Relaxed structures: amorphous Si21Ge12Te38Se29

A learned potential made each cell by melting and quenching, and DFT then relaxed it at 0 K.

A cell of the glass, with its volume free (12 Ge, 29 Se, 21 Si and 38 Te atoms), relaxed in r2SCAN+rVV10:
100
Lattice="14.9816 0 0 0 14.9816 0 0 0 14.9816" pbc="T T T"
Se 12.537 8.044 0.082
Te 11.233 2 0.385
Se 4.191 14.593 0.394
Si 8.153 9.868 1.012
Se 6.392 11.33 0.987
Te 7.117 1.936 1.083
Te 10.132 5.978 1.321
Si 10.141 12.913 1.292
Se 12.381 13.33 1.272
Si 4.875 9.702 1.592
Se 2.955 10.938 1.647
Se 0.963 7.447 1.711
Te 7.405 5.835 1.762
Si 13.859 8.404 1.876
Se 10.096 10.715 1.871
Si 11.54 0.295 2.202
Se 14.456 10.568 2.329
Si 1.47 9.483 2.6
Ge 7.575 8.265 2.757
Se 9.506 14.415 2.908
Te 3.598 5.316 3.306
Se 2.26 1.654 3.423
Se 5.461 8.866 3.647
Si 10.856 6.596 3.669
Se 12.896 7.633 3.813
Te 13.018 1.248 3.92
Se 5.173 14.025 3.894
Te 0.781 13.235 4.493
Si 3.255 3.262 4.716
Te 9.101 8.017 4.84
Ge 12.947 13.603 4.866
Te 2.174 9.202 4.995
Se 7.942 11.716 4.958
Te 11.423 4.611 5.105
Se 5.439 2.678 5.207
Te 8.828 3.746 5.161
Si 1.529 0.524 5.282
Ge 2.727 6.708 5.331
Si 6.133 12.904 5.648
Si 5.022 0.482 5.662
Se 11.183 10.943 5.862
Se 0.754 5.66 6.138
Se 4.519 11.474 6.405
Si 9.526 12.385 6.463
Te 10.4 14.744 6.474
Si 1.817 3.695 6.607
Te 14.952 1.966 6.71
Ge 7.995 5.796 6.81
Se 3.13 0.29 6.894
Te 4.584 7.23 7.08
Se 6.64 14.648 7.05
Te 14.492 9.954 7.298
Ge 0.84 12.339 7.267
Se 13.542 13.546 7.459
Si 12.556 11.425 7.64
Te 10.432 6.109 7.987
Si 4.998 11.374 8.638
Te 10.652 2.77 8.819
Te 6.955 3.893 8.819
Ge 4.679 5.302 8.823
Ge 8.966 11.996 8.779
Te 2.729 3.632 8.957
Ge 10.54 0.13 9.149
Te 7.143 10.225 9.288
Se 3.389 10.036 9.594
Se 4.48 13.373 9.626
Se 13.934 4.911 9.736
Te 11.186 11.008 9.73
Se 8.538 14.035 9.971
Te 9.251 7.242 10.235
Si 12.464 3.336 10.518
Te 0.624 12.697 10.609
Te 14.014 1.373 10.738
Si 3.049 11.988 10.75
Ge 7.411 5.52 10.84
Te 5.051 6.618 11.035
Te 12.179 14.354 11.082
Se 12.838 7.916 11.482
Te 2.914 0.591 11.815
Te 5.762 1.088 11.904
Si 13.559 5.761 11.853
Te 8.793 1.934 12.106
Se 11.777 4.391 12.425
Si 0.105 11.753 12.944
Se 3.777 11.808 12.925
Te 1.543 3.078 12.965
Se 12.871 11.2 13.15
Te 7.728 4.432 13.201
Si 13.661 9.044 13.288
Te 1.152 9.465 13.279
Te 0.456 5.778 13.486
Si 2.927 13.834 13.657
Te 8.579 8.776 13.803
Te 8.933 13.398 14.125
Ge 6.778 6.883 14.223
Ge 5.158 1.589 14.387
Ge 9.012 0.998 14.512
Te 0.615 13.571 14.615
Te 3.644 3.68 14.741
Te 4.417 7.903 14.872

A cell of the glass, with its volume free (12 Ge, 29 Se, 21 Si and 38 Te atoms), relaxed in r2SCAN+rVV10:
100
Lattice="15.0134 0 0 0 15.0134 0 0 0 15.0134" pbc="T T T"
Te 3.716 13.73 0.124
Te 10.879 8.198 0.318
Te 1.986 11.477 0.532
Te 2.841 3.77 0.743
Si 8.624 0.072 0.797
Te 11.095 0.295 0.858
Se 7.628 13.042 1.115
Te 14.175 9.727 1.313
Si 13.036 7.454 1.441
Ge 4.984 7.836 1.422
Ge 0.464 4.48 1.555
Si 5.586 13.926 1.795
Se 5.484 1.206 1.99
Te 14.203 2.274 2.02
Te 8.558 3.773 2.071
Se 5.425 10.076 2.195
Si 7.721 1.442 2.453
Si 3.244 10.689 2.541
Se 8.385 8.237 2.976
Te 14.505 13.021 3.245
Se 12.185 6.424 3.34
Se 1.892 9.03 3.276
Se 11.093 12.784 3.369
Se 0.911 5.663 3.626
Te 4.613 6.443 3.582
Te 1.842 14.389 3.685
Se 5.49 13.125 3.943
Si 3.339 12.387 4.125
Ge 7.073 6.748 4.284
Se 8.427 0.512 4.433
Ge 13.932 2.94 4.5
Ge 7.964 4.492 4.493
Si 13.852 5.385 4.53
Ge 12.657 13.996 4.818
Si 8.863 9.185 5.01
Se 11.125 9.279 5.163
Si 10.612 11.516 5.207
Te 5.717 3.362 5.267
Se 8.327 11.361 5.394
Te 12.058 1.465 5.469
Si 1.838 9.366 5.525
Te 1.308 2.72 5.67
Si 7.048 1.401 6.039
Te 10.044 4.657 5.975
Se 14.614 9.579 5.963
Se 7.484 7.913 6.395
Te 3.313 11.241 6.365
Se 2.281 7.383 6.572
Te 1.103 0.227 6.796
Se 13.763 5.888 6.775
Te 11.975 12.66 6.943
Se 5.681 14.806 6.933
Si 0.099 7.715 7.179
Se 8.287 1.964 7.88
Ge 8.741 5.979 7.98
Se 10.675 7.411 8.453
Si 6.914 0.359 8.776
Te 0.454 11.959 9.019
Ge 0.96 1.472 9.133
Te 3.082 3.026 9.168
Se 14.902 8.013 9.426
Se 3.539 9.491 9.441
Se 12.379 14.969 9.364
Se 14.291 3.141 9.548
Te 8.558 13.737 9.761
Si 1.384 9.776 9.965
Te 13.02 11.031 10.185
Se 10.697 2.937 10.47
Si 12.718 1.872 10.576
Te 5.324 0.808 10.682
Si 10.578 7.34 10.717
Si 12.511 13.356 11.028
Te 1.445 14.631 11.165
Te 6.492 11.754 11.525
Si 2.928 3.544 11.63
Te 8.656 5.894 11.559
Se 12.354 6.172 11.631
Te 10.424 9.695 11.589
Ge 3.539 8.552 11.818
Ge 7.055 14.274 11.873
Si 10.758 4.594 12.101
Te 1.362 5.463 12.092
Se 1.305 9.644 12.219
Si 14.132 14.337 12.362
Te 10.598 13.145 12.612
Te 5.044 4.562 12.66
Se 13.397 1.495 12.757
Te 2.258 1.567 13.113
Ge 10.627 1.313 13.326
Te 7.361 9.094 13.471
Te 4.923 10.479 13.469
Te 7.601 1.094 13.695
Te 12.621 9.678 13.725
Si 3.081 5.52 13.943
Se 10.862 3.731 14.151
Se 14.388 13.33 14.326
Te 14.157 5.869 14.832
Ge 12.046 12.405 14.813
Te 6.878 6.785 15.01
Te 2.797 7.798 14.993

A cell of the glass, with its volume free (12 Ge, 29 Se, 21 Si and 38 Te atoms), relaxed in r2SCAN+rVV10:
100
Lattice="14.9222 0 0 0 14.9222 0 0 0 14.9222" pbc="T T T"
Ge 13.78 4.883 0.011
Si 0.027 14.73 0.055
Se 1.681 1.388 0.257
Se 1.201 12.818 0.457
Te 4.97 14.128 0.546
Se 0.656 9.306 0.576
Se 7.202 11.414 0.724
Se 10.001 8.981 0.757
Si 12.264 1.622 0.924
Ge 6.963 7.454 0.929
Te 1.099 5.582 1.047
Te 9.877 0.932 1.203
Si 2.574 14.459 1.256
Se 12.804 11.385 1.43
Te 5.522 5.17 1.509
Si 2.685 8.993 1.589
Se 13.507 14.882 1.838
Te 12.658 3.802 2.097
Te 9.298 6.168 2.143
Si 8.439 10.035 2.112
Se 3.608 10.986 2.234
Si 11.424 9.835 2.338
Si 14.32 9.96 2.354
Te 7.704 4.046 2.91
Te 5.968 0.945 3.147
Se 12.907 8.331 3.191
Te 6.715 8.713 3.336
Se 2.354 14.257 3.519
Se 2.49 8.001 3.652
Te 2.768 3.305 3.795
Se 9.888 10.769 3.753
Si 2.477 10.268 4.082
Se 0.336 11.039 4.158
Te 6.437 13.375 4.189
Si 3.674 1.024 4.291
Te 10.63 14.022 4.644
Te 10.515 1.808 5.063
Te 14.342 1.594 5.722
Se 3.68 11.047 5.84
Ge 1.307 3.306 5.944
Te 12.519 5.321 5.857
Ge 8.377 13.657 5.946
Te 0.277 5.726 6.171
Se 9.209 6.6 6.249
Te 6.206 3.847 6.347
Te 3.987 0.232 6.636
Te 5.482 7.933 6.835
Te 7.704 11.352 6.913
Si 7.136 6.053 7.157
Se 11.316 9.638 7.285
Te 0.339 12.685 7.303
Si 10.361 1.511 7.566
Ge 2.776 2.276 7.683
Si 2.275 11.129 7.663
Te 8.153 0.361 7.964
Si 10.088 7.835 8.002
Ge 14.072 1.721 8.297
Si 11.846 4.816 8.276
Si 9.607 10.672 8.433
Ge 4.673 3.58 8.501
Se 9.923 3.564 8.454
Te 1.613 8.854 8.575
Te 12.109 0.08 8.746
Se 3.367 5.515 9.053
Si 5.14 6.953 9.136
Se 3.725 12.143 9.123
Se 8.539 8.86 9.306
Se 7.13 5.831 9.445
Se 11.296 6.637 9.524
Te 1.377 1.255 9.618
Te 13.785 3.962 9.559
Te 14.701 12.126 9.95
Se 10.099 12.226 10.011
Te 5.658 2.31 10.522
Si 2.165 12.484 10.759
Ge 2.523 8.856 11.026
Te 5.09 8.522 11.097
Se 2.89 14.302 11.925
Si 10.621 10.975 11.965
Te 6.592 12.787 11.976
Te 0.951 7.094 12.076
Te 12.748 9.87 12.108
Te 10.607 2.341 12.209
Te 4.168 4.068 12.383
Se 2.294 10.874 12.422
Se 8.738 9.683 12.511
Te 13.703 14.595 12.796
Te 8.093 5.959 13.008
Ge 4.349 12.906 13.224
Se 14.446 3.292 13.284
Si 12.698 1.854 13.518
Se 10.205 12.698 13.505
Si 8.218 11.609 13.59
Ge 2.645 6.003 13.828
Te 11.984 6.431 13.814
Ge 6.243 4.378 13.904
Se 7.156 2.204 14.138
Si 9.375 2.674 14.39
Ge 9.913 5.066 14.73
Te 4.183 8.117 14.697

A cell of the glass, with its volume free (12 Ge, 29 Se, 21 Si and 38 Te atoms), relaxed in r2SCAN+rVV10:
100
Lattice="14.8819 0 0 0 14.8819 0 0 0 14.8819" pbc="T T T"
Te 14.675 13.067 0.015
Si 14.423 6.884 0.162
Se 0.059 9.101 0.224
Se 13.778 2.407 0.427
Te 8.787 12.635 0.45
Te 7.729 1.506 0.654
Te 10.623 9.228 0.668
Si 6.31 5.065 0.912
Si 5.419 11.319 1.198
Ge 14.748 0.33 1.395
Se 4.594 6.522 1.37
Te 2.373 0.508 1.763
Se 6.817 9.556 1.755
Si 8.884 10.573 1.897
Te 3.184 10.54 2.048
Te 11.421 13.761 2.227
Se 5.768 13.265 2.363
Te 13.655 6.214 2.546
Te 10.758 4.088 2.989
Se 6.955 4.305 2.97
Te 13.343 0.374 3.572
Te 3.325 3.389 3.611
Te 1.179 6.994 3.71
Ge 4.093 12.27 3.765
Ge 11.738 8.154 3.856
Te 13.925 11.037 3.915
Te 9.47 1.898 4.027
Te 9.734 6.439 4.08
Ge 11.557 12.099 4.229
Te 9.383 10.601 4.369
Ge 5.203 4.96 4.467
Si 1.591 4.709 4.835
Te 4.724 7.521 4.753
Te 2.159 13.624 4.825
Se 14.52 3.525 4.991
Te 6.575 1.271 5.532
Te 5.241 11.369 5.935
Te 2.064 9.517 6.174
Ge 14.422 9.982 6.235
Se 11.943 13.479 6.161
Se 13.099 7.953 6.441
Si 2.836 11.904 6.582
Te 10.416 2.102 6.676
Te 6.143 4.531 6.843
Se 2.115 4.925 7.056
Si 5.645 6.99 7.067
Si 0.185 3.691 7.22
Te 4.73 0.262 7.448
Si 8.227 1.092 7.437
Se 7.58 8.18 7.502
Te 10.074 10.4 7.87
Si 10.619 12.875 7.909
Te 8.208 13.511 8.127
Te 0.068 1.505 8.462
Se 13.596 4.924 8.453
Ge 12.231 9.045 8.462
Te 14.104 10.898 8.764
Te 2.27 12.739 8.863
Se 4.497 7.657 8.961
Se 7.523 2.306 9.27
Si 5.425 1.393 9.586
Si 6.635 8.264 9.585
Se 12.061 13.607 9.558
Ge 1.842 10.196 9.695
Te 10.936 2.564 9.827
Si 13.421 3.053 9.767
Te 11.604 7.211 10.231
Se 3.901 2.921 10.364
Se 6.673 10.321 10.583
Se 7.796 6.761 10.848
Si 11.157 0.296 10.951
Se 5.31 14.781 11.324
Se 0.442 7.653 11.541
Te 10.149 10.704 11.481
Se 14.098 3.609 11.873
Si 13.114 8.071 12.026
Si 3.743 1.402 12.091
Te 1.364 11.396 12.112
Te 9.025 14.61 12.124
Te 12.794 10.618 12.218
Se 7.393 3.355 12.41
Se 12.878 0.093 12.455
Se 1.723 0.513 12.49
Se 4.842 5.677 12.651
Ge 6.728 7.191 12.946
Ge 6.804 9.747 12.957
Si 1.238 9.13 13.122
Si 12.859 2.218 13.254
Si 8.926 1.925 13.367
Se 10.8 3.258 13.495
Te 5.274 11.755 13.609
Se 3.391 8.71 13.658
Se 12.523 6.644 13.758
Ge 9.094 10.46 13.781
Se 4.074 2.393 14.154
Si 3.465 6.51 14.278
Si 6.2 3.182 14.351
Ge 2.401 13.785 14.377
Te 1.346 5.149 14.534
Te 8.266 6.372 14.877

A cell of the glass, with its volume free (12 Ge, 29 Se, 21 Si and 38 Te atoms), relaxed in r2SCAN+rVV10:
100
Lattice="14.9903 0 0 0 14.9903 0 0 0 14.9903" pbc="T T T"
Se 9.494 5.544 0.415
Ge 1.215 10.619 0.449
Si 11.768 5.176 0.562
Se 4.136 1.518 0.764
Te 1.32 8.052 0.911
Te 3.063 12.247 1.444
Si 9.148 0.926 1.526
Te 14.056 11.513 1.453
Te 7.05 14.524 1.544
Si 2.298 2.467 1.608
Se 12.493 3.36 1.752
Te 12.563 7.251 1.779
Ge 8.675 9.827 2.291
Se 10.902 10.674 2.264
Te 11.231 14.725 2.326
Se 0.659 1.138 2.557
Se 8.959 2.869 2.743
Te 6.721 6.001 2.743
Ge 5.297 1.555 2.939
Ge 0.829 12.459 3.208
Ge 8.738 7.58 3.434
Te 6.679 11.09 3.528
Te 3.204 3.68 3.647
Te 11.083 6.517 3.965
Te 4.033 14.432 4.176
Ge 6.787 13.903 4.273
Te 3.884 8.703 4.366
Ge 1.228 2.235 4.596
Te 13.974 13.76 4.661
Si 5.653 6.957 4.806
Te 10.082 14.45 4.797
Ge 9.097 1.914 4.908
Se 0.92 6.495 4.887
Se 1.104 10.688 4.955
Se 14.187 3.419 5.152
Te 7.832 7.811 5.935
Ge 7.032 10.421 6.033
Te 6.738 1.981 6.069
Si 2.678 7.277 6.097
Si 14.511 11.784 6.095
Te 2.086 0.618 6.435
Si 14.925 5.153 6.454
Te 10.33 3.477 6.595
Te 4.508 5.566 6.557
Se 12.656 10.507 6.597
Te 4.585 11.097 6.764
Te 9.052 11.358 7.389
Se 13.324 6.152 7.631
Te 7.586 13.69 7.584
Te 14.597 1.184 7.912
Si 8.24 2.902 7.915
Se 2.003 8.342 8.01
Se 0.188 12.293 8.24
Te 1.535 4.268 8.308
Si 13.155 11.329 8.671
Te 5.447 12.639 8.895
Se 7.203 4.648 8.97
Se 6.581 8.695 8.995
Te 11.344 12.995 9.379
Si 2.05 6.544 9.457
Ge 14.073 4.718 9.636
Se 8.573 1.527 9.722
Se 2.821 0.013 9.924
Si 0.604 0.645 10.1
Te 10.148 8.031 10.187
Se 4.145 6.076 10.315
Te 13.795 9.615 10.37
Si 5.09 8.098 10.634
Si 7.713 3.358 10.807
Si 7.913 8.958 10.834
Se 3.657 9.851 10.815
Te 0.431 6.497 11.315
Se 14.352 14.133 11.329
Ge 10.626 11.712 11.521
Se 0.499 2.442 11.576
Si 11.619 9.525 11.585
Te 8.038 11.372 11.608
Se 9.299 4.591 11.888
Si 3.531 0.742 11.988
Se 3.816 3.037 11.968
Se 6.582 7.798 12.339
Te 5.935 0.094 12.431
Si 6.038 2.64 12.368
Si 0.218 0.585 12.875
Si 3.308 9.982 13.095
Se 1.158 10.686 13.07
Te 12.784 4.687 13.315
Te 11.243 12.903 13.741
Se 2.22 14.853 13.665
Se 11.933 8.892 13.754
Si 8.77 3.88 13.986
Te 9.787 1.586 14.146
Te 4.791 11.733 14.056
Se 6.522 3.793 14.321
Te 3.631 7.792 14.399
Se 13.745 0.851 14.594
Te 8.033 10.148 14.793
Ge 10.601 10.627 14.866
Si 13.909 3.115 14.96
Te 1.239 4.053 14.952

A cell of the glass, with its volume free (12 Ge, 29 Se, 21 Si and 38 Te atoms), relaxed in r2SCAN+rVV10:
100
Lattice="14.9999 0 0 0 14.9999 0 0 0 14.9999" pbc="T T T"
Te 13.078 11.926 0.014
Te 8.013 2.816 0.304
Se 4.021 6.517 0.549
Ge 12.217 7.611 0.524
Te 13.459 1.101 0.691
Se 9.221 11.012 0.897
Se 4.945 14.386 0.927
Si 5.966 7.635 1.049
Te 14.784 7.947 0.967
Te 11.046 5.582 1.631
Si 11.415 11.02 1.607
Se 1.358 13.411 1.683
Se 8.777 14.741 1.652
Ge 13.809 13.628 2.02
Se 7.245 6.245 2.327
Si 6.649 14.656 2.438
Se 11.752 8.939 2.457
Se 5.643 9.35 2.509
Te 1.804 2.343 2.601
Ge 3.869 0.61 2.729
Ge 8.961 12.589 2.668
Si 13.012 2.223 2.861
Te 14.429 4.373 2.911
Se 6 1.608 3.427
Te 10.629 2.846 3.526
Si 1.906 12.708 3.735
Si 6.911 7.973 3.825
Te 11.315 12.365 3.771
Se 2.599 10.482 3.888
Te 2.499 6.456 4.003
Te 6.737 12.621 3.971
Se 8.661 9.33 4.387
Te 3.177 3.852 4.547
Se 3.527 14.052 4.605
Te 13.608 0.751 4.828
Se 0.201 12.546 5.342
Si 11.319 1.504 5.556
Se 5.927 7.001 5.65
Te 14.414 8.71 5.646
Te 14.207 4.599 5.666
Si 1.195 10.514 5.675
Te 7.806 3.513 5.835
Te 10.861 6.478 5.847
Si 0.782 6.579 5.863
Te 9.657 14.647 5.955
Si 9.35 8.417 6.372
Se 6.038 0.032 6.85
Si 7.973 1.227 6.925
Ge 9.74 4.571 7.25
Ge 7.259 7.908 7.406
Te 10.559 10.242 7.655
Te 11.53 2.762 7.761
Te 6.441 10.33 7.827
Te 2.605 10.46 7.831
Te 1.981 6.214 8.083
Te 2.046 14.639 8.136
Te 4.137 2.852 8.448
Te 14.607 0.806 8.546
Si 5.777 1.058 8.894
Se 14.171 11.862 8.901
Si 8.539 10.811 9.076
Si 1.399 12.242 9.094
Se 8.017 1.614 9.222
Te 14.826 5.011 9.323
Se 11.289 13.949 9.264
Te 6.805 6.407 9.501
Ge 9.133 5.281 9.552
Se 8.123 13 9.631
Si 13.497 13.866 9.772
Se 10.829 6.991 10.045
Se 5.259 14.584 10.547
Ge 2.906 14.903 10.703
Ge 3.336 3.93 10.778
Se 4.988 9.549 11.025
Se 8.934 10.026 11.226
Ge 9.239 3.597 11.443
Te 2.074 12.548 11.492
Ge 11.235 14.703 11.536
Si 14.808 6.174 11.553
Te 11.518 2.297 11.689
Te 3.867 7.335 11.681
Te 0.016 8.652 11.742
Si 8.265 12.15 11.757
Se 13.534 14.125 12.027
Te 2.11 1.867 12.067
Te 5.573 4.502 12.271
Si 11.238 6.675 12.266
Te 7.271 2.229 12.7
Se 13.011 5.292 12.694
Se 1.373 5.413 13.065
Si 5.626 10.075 13.14
Se 6.397 12.233 13.115
Te 9.607 13.669 13.237
Te 9.378 5.381 13.393
Se 11.418 8.622 13.455
Si 0.971 7.593 13.851
Te 7.226 8.332 13.98
Si 3.228 8.063 14.061
Se 3.772 10.231 14.506
Ge 10.757 3.464 14.852
